Relaxed surfaces of MgBr2 (P-3m1)

Miller indices refer to the conventional cell with roughly a = 3.9 Å, c = 6.4 Å. A slab's termination, or an adsorbate's site, needn't be the most stable one. Unless it was free, the lattice is the bulk crystal's, which may come from another functional.

A (0001) slab (6 Br and 3 Mg atoms), relaxed in r2SCAN+rVV10 with the first 3 atoms held:
9
Lattice="3.8279 0 0 -1.914 3.3151 0 0 0 29.8431" pbc="T T F"
Br 1.914 1.105 13.422
Mg 0 0 14.922
Br 0 2.21 16.421
Br 1.914 1.105 7.16
Mg 0 0 8.659
Br 0 2.21 10.159
Br 1.914 1.105 19.684
Mg 0 0 21.184
Br 0 2.21 22.683
